Relaxed surfaces of SrTeI2Na2 (Ibam)

Miller indices refer to the conventional cell with roughly a = 13.0 Å, b = 19.6 Å, c = 6.5 Å. A slab's termination, or an adsorbate's site, needn't be the most stable one. Unless it was free, the lattice is the bulk crystal's, which may come from another functional.

A (010) slab (16 I, 16 Na, 8 Sr and 8 Te atoms), relaxed in r2SCAN+rVV10 with the first 16 atoms held:
48
Lattice="6.54 0 0 0 13.0087 0 0 0 31.8167" pbc="T T F"
I 3.27 1.526 14.326
Na 0 1.7 14.251
Te 0 4.813 14.342
Sr 3.27 4.906 14.253
Sr 0 8.103 14.253
Te 3.27 8.195 14.342
Na 3.27 11.309 14.251
I 0 11.483 14.326
I 0 1.63 17.478
Na 0 4.883 17.475
Na 3.27 8.126 17.475
I 3.27 11.379 17.478
Na 3.27 1.621 17.61
I 3.27 4.875 17.606
I 0 8.134 17.606
Na 0 11.387 17.61
I 3.27 1.596 7.706
I 0 4.836 7.654
I 3.27 8.172 7.654
I 0 11.413 7.706
Na 0 1.583 7.865
Na 3.27 4.83 7.92
Na 0 8.179 7.92
Na 3.27 11.426 7.865
I 0 1.528 11.023
Na 3.27 1.702 10.954
Te 3.27 4.815 10.981
Sr 0 4.907 11.043
Sr 3.27 8.102 11.043
Te 0 8.193 10.981
Na 0 11.307 10.954
I 3.27 11.481 11.023
Te 3.27 1.685 20.745
I 0 4.97 20.712
I 3.27 8.038 20.712
Te 0 11.324 20.745
Na 3.27 4.804 20.843
Na 0 8.205 20.843
Sr 0 1.602 20.856
Sr 3.27 11.406 20.856
Na 0 4.795 23.908
Na 3.27 8.213 23.908
Sr 3.27 1.596 23.989
Sr 0 11.413 23.989
I 3.27 4.977 24.071
I 0 8.032 24.071
Te 0 1.688 24.183
Te 3.27 11.321 24.183

A (010) slab (16 I, 16 Na, 8 Sr and 8 Te atoms), relaxed in r2SCAN+rVV10:
48
Lattice="6.54 0 0 0 13.0087 0 0 0 35.0779" pbc="T T F"
I 0 1.692 7.594
I 3.27 11.317 7.594
Na 3.27 1.373 7.879
Na 0 11.636 7.879
Te 3.27 1.722 10.916
Te 0 11.286 10.916
Sr 0 1.642 10.955
Sr 3.27 11.367 10.955
I 0 5.007 11.054
I 3.27 8.002 11.054
Na 3.27 4.84 11.241
Na 0 8.169 11.241
Sr 3.27 1.593 14.214
Sr 0 11.416 14.214
Te 0 1.684 14.266
Na 0 4.803 14.265
Na 3.27 8.206 14.265
Te 3.27 11.325 14.266
I 3.27 4.962 14.42
I 0 8.047 14.42
Na 0 1.627 17.399
Na 3.27 11.382 17.399
I 0 4.875 17.513
I 3.27 8.134 17.513
I 3.27 1.63 17.564
I 0 11.379 17.564
Na 3.27 4.878 17.679
Na 0 8.131 17.679
I 0 1.542 20.658
I 3.27 11.466 20.658
Na 3.27 1.701 20.813
Te 3.27 4.821 20.812
Te 0 8.188 20.812
Na 0 11.308 20.813
Sr 0 4.911 20.864
Sr 3.27 8.097 20.864
Na 0 1.665 23.837
Na 3.27 11.344 23.837
I 3.27 1.498 24.024
I 0 11.511 24.024
Sr 3.27 4.862 24.123
Sr 0 8.146 24.123
Te 0 4.782 24.162
Te 3.27 8.227 24.162
Na 0 5.132 27.199
Na 3.27 7.877 27.199
I 3.27 4.812 27.484
I 0 8.197 27.484

A (110) slab (8 I, 8 Na, 4 Sr and 4 Te atoms), relaxed in r2SCAN+rVV10:
24
Lattice="6.54 0 0 3.27 11.7412 0 0 0 25.5408" pbc="T T F"
I 6.54 10.663 7.718
Na 3.27 10.642 8.08
I 6.54 5.874 8.589
Na 3.27 5.98 8.937
I 6.54 1.545 9.654
Na 3.27 1.233 9.815
Te 3.27 8.646 10.391
Sr 6.54 8.662 10.429
Na 6.54 4.256 11.344
I 3.27 4.016 11.367
Sr 3.27 11.291 12.36
Te 6.54 11.343 12.392
Te 6.54 6.795 13.149
Sr 3.27 6.847 13.181
Na 3.27 2.141 14.197
I 6.54 2.381 14.174
Te 3.27 9.492 15.15
Sr 6.54 9.477 15.112
Na 6.54 5.164 15.726
I 3.27 4.852 15.887
Na 6.54 0.417 16.604
I 3.27 0.523 16.952
Na 3.27 7.497 17.461
I 6.54 7.475 17.823

A (310) slab (24 I, 24 Na, 12 Sr and 12 Te atoms), relaxed in r2SCAN+rVV10:
72
Lattice="6.54 0 0 3.27 30.0373 0 0 0 29.1933" pbc="T T F"
I 6.54 12.002 7.497
Na 3.27 12.259 7.739
Te 3.27 15.254 8.143
Sr 6.54 15.23 8.36
Te 6.54 18.487 8.937
Sr 3.27 18.363 9.133
I 3.27 4.906 9.346
Na 6.54 5.018 9.692
I 3.27 21.645 9.842
Na 6.54 21.448 9.973
I 6.54 8.093 10.089
Na 3.27 7.889 10.366
Na 6.54 11.306 10.629
I 3.27 11.12 10.692
I 6.54 24.617 10.694
Na 3.27 24.665 10.789
Sr 3.27 14.464 11.367
Te 6.54 14.339 11.493
I 3.27 27.739 11.454
Na 6.54 27.657 11.511
I 3.27 0.734 12.008
Sr 6.54 17.574 12.12
Na 6.54 0.808 12.249
Te 3.27 17.617 12.294
Te 6.54 3.956 12.563
Sr 3.27 4.059 12.598
Na 3.27 20.68 12.956
I 6.54 20.78 13.079
Sr 6.54 7.204 13.352
Te 3.27 7.288 13.367
I 3.27 23.837 13.793
I 6.54 10.527 13.856
Na 6.54 23.899 13.857
Na 3.27 10.364 13.964
I 3.27 13.582 14.607
Na 6.54 13.676 14.58
Na 3.27 26.996 14.614
I 6.54 27.091 14.587
Na 3.27 0.271 15.23
I 6.54 0.108 15.337
Na 3.27 16.773 15.337
I 6.54 16.836 15.4
Te 3.27 3.347 15.826
Sr 6.54 3.431 15.841
I 3.27 19.892 16.114
Na 6.54 19.992 16.238
Sr 3.27 6.576 16.595
Te 6.54 6.679 16.631
Na 6.54 9.827 16.945
Te 6.54 23.055 16.899
Sr 3.27 23.098 17.073
I 3.27 9.901 17.185
I 6.54 12.933 17.739
Na 3.27 13.015 17.682
Te 3.27 26.333 17.7
Sr 6.54 26.208 17.826
Na 6.54 16.007 18.404
I 3.27 16.055 18.5
I 6.54 29.552 18.502
Na 3.27 29.366 18.564
Na 3.27 2.746 18.828
I 6.54 2.542 19.104
Na 3.27 19.224 19.22
I 6.54 19.027 19.351
Na 6.54 5.617 19.501
I 3.27 5.729 19.847
Sr 6.54 22.309 20.06
Te 3.27 22.185 20.256
Sr 3.27 25.442 20.833
Te 6.54 25.418 21.05
Na 6.54 28.413 21.454
I 3.27 28.67 21.697

A (130) slab (16 I, 16 Na, 8 Sr and 8 Te atoms), relaxed in r2SCAN+rVV10:
48
Lattice="6.54 0 0 3.27 21.8245 0 0 0 31.5405" pbc="T T F"
I 3.27 18.191 7.623
Na 6.54 18.022 8.008
I 6.54 15.158 9.104
I 6.54 0.902 9.27
Na 3.27 15.578 9.254
Na 3.27 0.714 9.576
Te 6.54 19.656 10.595
Sr 3.27 19.654 10.653
Te 3.27 16.635 12.122
Sr 6.54 16.684 12.093
Na 6.54 1.962 12.215
I 3.27 2.283 12.235
I 3.27 6.582 13.483
I 6.54 13.672 13.527
Sr 6.54 21.03 13.598
Te 3.27 21.093 13.642
Na 3.27 13.982 13.744
Na 6.54 6.56 13.851
I 3.27 11.055 14.89
I 6.54 3.626 14.97
Na 3.27 3.817 15.069
Te 6.54 18.083 15.114
Sr 3.27 18.158 15.094
Na 6.54 11.06 15.262
Na 6.54 15.208 16.278
Sr 3.27 8.11 16.447
Te 6.54 8.185 16.426
Na 6.54 0.627 16.472
I 3.27 0.817 16.571
I 3.27 15.213 16.65
Na 6.54 19.708 17.69
Na 3.27 12.286 17.797
Te 3.27 5.175 17.898
Sr 6.54 5.238 17.943
I 6.54 12.596 18.014
I 3.27 19.686 18.058
I 6.54 2.16 19.305
Na 3.27 2.481 19.326
Te 3.27 9.633 19.419
Sr 6.54 9.584 19.448
Sr 3.27 6.614 20.887
Te 6.54 6.612 20.946
Na 6.54 3.73 21.965
I 3.27 3.542 22.27
Na 3.27 10.69 22.287
I 6.54 11.11 22.436
Na 6.54 8.246 23.532
I 3.27 8.077 23.917

A (100) slab (16 I, 16 Na, 8 Sr and 8 Te atoms), relaxed in r2SCAN+rVV10:
48
Lattice="6.54 0 0 0 19.5497 0 0 0 25.3039" pbc="T T F"
Te 0 8.075 7.566
Te 3.27 11.475 7.566
I 3.27 4.777 7.716
I 0 14.773 7.716
Sr 3.27 8.176 7.781
Sr 0 11.373 7.781
I 0 1.626 7.859
Na 3.27 1.561 7.938
Na 0 4.924 7.892
Na 3.27 14.625 7.892
I 3.27 17.924 7.859
Na 0 17.989 7.938
Sr 0 8.171 10.882
Sr 3.27 11.378 10.882
Na 3.27 4.955 10.962
Te 3.27 8.091 11.03
Te 0 11.459 11.03
Na 0 14.595 10.962
Na 0 1.599 11.107
I 3.27 1.674 11.055
I 0 4.823 11.07
I 3.27 14.727 11.07
I 0 17.876 11.055
Na 3.27 17.951 11.107
I 3.27 4.952 14.234
I 0 8.101 14.249
Na 3.27 8.176 14.196
Na 0 11.374 14.196
I 3.27 11.449 14.249
I 0 14.598 14.234
Te 0 1.684 14.274
Na 0 4.82 14.342
Na 3.27 14.73 14.342
Te 3.27 17.865 14.274
Sr 3.27 1.604 14.422
Sr 0 17.946 14.422
Na 3.27 4.85 17.412
I 3.27 8.149 17.445
Na 0 8.214 17.366
Na 3.27 11.336 17.366
I 0 11.401 17.445
Na 0 14.699 17.412
Sr 0 1.599 17.523
Sr 3.27 17.951 17.523
I 0 4.998 17.588
I 3.27 14.552 17.588
Te 3.27 1.7 17.737
Te 0 17.849 17.737

A (001) slab (32 I, 32 Na, 16 Sr and 16 Te atoms), relaxed in r2SCAN+rVV10:
96
Lattice="13.0087 0 0 0 19.5497 0 0 0 25.21" pbc="T T F"
I 4.952 1.704 7.644
Te 11.342 1.659 7.617
Te 4.838 8.116 7.617
I 11.456 8.071 7.644
Te 8.171 11.434 7.617
I 1.552 11.478 7.644
I 8.057 17.846 7.644
Te 1.666 17.891 7.617
I 1.64 4.901 7.658
I 8.144 4.874 7.658
I 11.369 14.649 7.658
I 4.864 14.676 7.658
Sr 1.573 1.566 7.798
Na 8.252 1.609 7.807
Na 11.392 4.755 7.83
Na 4.888 5.02 7.83
Na 1.747 8.166 7.807
Sr 8.077 8.209 7.798
Sr 4.931 11.341 7.798
Na 11.261 11.384 7.807
Na 8.121 14.53 7.83
Na 1.617 14.795 7.83
Na 4.757 17.941 7.807
Sr 11.436 17.984 7.798
Na 4.806 1.605 10.91
Sr 11.406 1.601 10.922
Na 1.621 4.813 10.918
Na 8.126 4.962 10.918
Sr 4.902 8.174 10.922
Na 11.31 8.17 10.91
Na 1.699 11.38 10.91
Sr 8.107 11.375 10.922
Na 4.883 14.588 10.918
Na 11.387 14.736 10.918
Sr 1.603 17.949 10.922
Na 8.203 17.945 10.91
Te 1.691 1.683 11.004
I 8.028 1.673 10.995
I 4.875 4.828 11.014
I 11.38 4.947 11.014
I 1.524 8.102 10.995
Te 8.196 8.092 11.004
I 11.485 11.448 10.995
Te 4.813 11.458 11.004
I 1.629 14.602 11.014
I 8.133 14.722 11.014
I 4.98 17.877 10.995
Te 11.317 17.866 11.004
I 4.98 1.673 14.215
Te 11.317 1.683 14.206
I 8.133 4.828 14.196
I 1.629 4.947 14.196
Te 4.813 8.092 14.206
I 11.485 8.102 14.215
I 1.524 11.448 14.215
Te 8.196 11.458 14.206
I 11.38 14.602 14.196
I 4.875 14.722 14.196
Te 1.691 17.866 14.206
I 8.028 17.877 14.215
Sr 1.603 1.601 14.288
Na 8.203 1.605 14.3
Na 11.387 4.813 14.292
Na 4.883 4.962 14.292
Na 1.699 8.17 14.3
Sr 8.107 8.174 14.288
Sr 4.902 11.375 14.288
Na 11.31 11.38 14.3
Na 8.126 14.588 14.292
Na 1.621 14.736 14.292
Na 4.806 17.945 14.3
Sr 11.406 17.949 14.288
Na 4.757 1.609 17.403
Sr 11.436 1.566 17.412
Na 1.617 4.755 17.38
Na 8.121 5.02 17.38
Sr 4.931 8.209 17.412
Na 11.261 8.166 17.403
Sr 8.077 11.341 17.412
Na 1.747 11.384 17.403
Na 4.888 14.53 17.38
Na 11.392 14.795 17.38
Na 8.252 17.941 17.403
Sr 1.573 17.984 17.412
Te 1.666 1.659 17.593
I 8.057 1.704 17.566
I 4.864 4.874 17.552
I 11.369 4.901 17.552
I 1.552 8.071 17.566
Te 8.171 8.116 17.593
Te 4.838 11.434 17.593
I 11.456 11.478 17.566
I 1.64 14.649 17.552
I 8.144 14.676 17.552
I 4.952 17.846 17.566
Te 11.342 17.891 17.593

A (310) slab (24 I, 24 Na, 12 Sr and 12 Te atoms), relaxed in r2SCAN+rVV10 with the first 36 atoms held:
72
Lattice="6.54 0 0 3.27 30.0373 0 0 0 30.0777" pbc="T T F"
I 3.27 4.764 11.933
Na 6.54 4.8 12.119
Na 6.54 21.326 12.383
I 3.27 21.456 12.403
I 6.54 8.027 12.657
Na 3.27 7.916 12.811
Na 3.27 24.622 13.034
I 6.54 24.511 13.187
I 3.27 11.082 13.441
Na 6.54 11.212 13.461
Na 6.54 27.738 13.725
I 3.27 27.774 13.911
Sr 3.27 14.362 14.137
Te 6.54 14.256 14.208
I 3.27 0.836 14.492
Na 6.54 0.963 14.529
Sr 6.54 17.483 14.829
Te 3.27 17.55 14.938
Te 6.54 4.037 15.139
Sr 3.27 4.103 15.248
Na 3.27 20.623 15.549
I 6.54 20.75 15.585
Sr 6.54 7.224 15.941
Te 3.27 7.331 15.87
I 3.27 23.85 16.167
Na 6.54 23.885 16.353
Na 3.27 10.374 16.616
I 6.54 10.504 16.637
I 6.54 27.113 16.89
Na 3.27 27.002 17.044
Na 6.54 13.67 17.267
I 3.27 13.56 17.421
I 6.54 0.131 17.674
Na 3.27 0.261 17.695
Na 3.27 16.787 17.958
I 6.54 16.822 18.144
I 6.54 15.989 7.686
Na 3.27 16.129 8.014
I 3.27 19.201 8.455
Na 6.54 18.985 8.697
I 6.54 22.156 9.202
Na 3.27 22.293 9.356
Te 3.27 25.305 9.908
Sr 6.54 25.385 10.01
I 6.54 11.767 10.261
Na 3.27 12.034 10.464
Te 6.54 28.542 10.626
Sr 3.27 28.425 10.683
Te 3.27 15.027 10.87
Sr 6.54 15.037 10.934
I 6.54 1.669 11.296
Na 3.27 1.495 11.404
Sr 3.27 18.21 11.712
Te 6.54 18.279 11.672
Te 3.27 3.307 18.406
Sr 6.54 3.377 18.365
Na 6.54 20.092 18.674
I 3.27 19.917 18.782
Sr 3.27 6.55 19.144
Te 6.54 6.56 19.208
Sr 3.27 23.199 19.395
Te 6.54 23.081 19.452
Na 6.54 9.552 19.614
I 3.27 9.819 19.817
Sr 6.54 26.239 20.068
Te 3.27 26.318 20.169
Na 3.27 29.331 20.721
I 6.54 29.467 20.876
Na 3.27 2.602 21.381
I 6.54 2.385 21.622
Na 6.54 5.457 22.064
I 3.27 5.597 22.391

A (100) slab (16 I, 16 Na, 8 Sr and 8 Te atoms), relaxed in r2SCAN+rVV10:
48
Lattice="6.54 0 0 0 19.5497 0 0 0 25.3569" pbc="T T F"
I 3.27 1.686 7.667
Te 3.27 8.109 7.718
Te 0 11.441 7.718
I 0 17.863 7.667
I 0 4.865 7.754
I 3.27 14.685 7.754
Na 3.27 5.011 7.909
Sr 0 8.214 7.867
Sr 3.27 11.335 7.867
Na 0 14.539 7.909
Na 0 1.61 7.96
Na 3.27 17.939 7.96
Na 3.27 8.166 10.868
Na 0 11.383 10.868
Sr 3.27 1.599 11.049
Te 0 1.687 11.018
Na 0 4.813 11.001
Na 3.27 14.737 11.001
Te 3.27 17.863 11.018
Sr 0 17.951 11.049
I 3.27 4.956 11.089
I 0 14.593 11.089
I 0 8.112 11.17
I 3.27 11.438 11.17
I 3.27 8.112 14.187
I 0 11.438 14.187
Sr 0 1.599 14.308
Te 3.27 1.687 14.339
I 0 4.956 14.268
I 3.27 14.593 14.268
Te 0 17.863 14.339
Sr 3.27 17.951 14.308
Na 3.27 4.813 14.356
Na 0 14.737 14.356
Na 0 8.166 14.489
Na 3.27 11.383 14.489
Na 3.27 1.61 17.397
Na 0 5.011 17.448
Na 3.27 14.539 17.448
Na 0 17.939 17.397
Sr 3.27 8.214 17.49
Sr 0 11.335 17.49
I 3.27 4.865 17.603
Te 0 8.109 17.639
Te 3.27 11.441 17.639
I 0 14.685 17.603
I 0 1.686 17.69
I 3.27 17.863 17.69

A (010) slab (24 I, 24 Na, 12 Sr and 12 Te atoms), relaxed in r2SCAN+rVV10 with the first 24 atoms held:
72
Lattice="6.54 0 0 0 13.0087 0 0 0 41.5915" pbc="T T F"
I 0 1.63 17.478
Na 0 4.883 17.475
Na 3.27 8.126 17.475
I 3.27 11.379 17.478
Na 3.27 1.621 17.61
I 3.27 4.875 17.606
I 0 8.134 17.606
Na 0 11.387 17.61
Te 3.27 1.691 20.743
Te 0 11.318 20.743
Sr 0 1.599 20.831
Na 3.27 4.805 20.834
I 0 4.978 20.759
I 3.27 8.03 20.759
Na 0 8.204 20.834
Sr 3.27 11.41 20.831
Sr 3.27 1.599 24.028
Na 0 4.805 24.026
Na 3.27 8.204 24.026
Sr 0 11.41 24.028
Te 0 1.691 24.117
I 3.27 4.978 24.101
I 0 8.03 24.101
Te 3.27 11.318 24.117
I 3.27 1.595 7.705
I 0 4.836 7.652
I 3.27 8.173 7.652
I 0 11.414 7.705
Na 0 1.581 7.871
Na 3.27 4.826 7.927
Na 0 8.182 7.927
Na 3.27 11.428 7.871
Na 3.27 1.704 10.947
Na 0 11.305 10.947
I 0 1.527 11.031
Te 3.27 4.815 10.986
Sr 0 4.907 11.039
Sr 3.27 8.101 11.039
Te 0 8.194 10.986
I 3.27 11.481 11.031
I 3.27 1.531 14.316
Na 0 1.702 14.275
Te 0 4.819 14.333
Sr 3.27 4.902 14.264
Sr 0 8.107 14.264
Te 3.27 8.19 14.333
Na 3.27 11.307 14.275
I 0 11.477 14.316
Na 0 1.625 27.232
Na 3.27 11.384 27.232
I 0 4.879 27.278
I 3.27 8.13 27.278
I 3.27 1.637 27.375
Na 3.27 4.888 27.393
Na 0 8.121 27.393
I 0 11.372 27.375
I 0 1.534 30.484
Te 3.27 4.821 30.53
Te 0 8.188 30.53
I 3.27 11.475 30.484
Na 3.27 1.701 30.618
Sr 0 4.9 30.648
Sr 3.27 8.108 30.648
Na 0 11.308 30.618
Na 0 1.707 33.685
Na 3.27 11.302 33.685
I 3.27 1.525 33.847
Sr 3.27 4.907 33.773
Sr 0 8.102 33.773
I 0 11.483 33.847
Te 0 4.815 33.972
Te 3.27 8.194 33.972
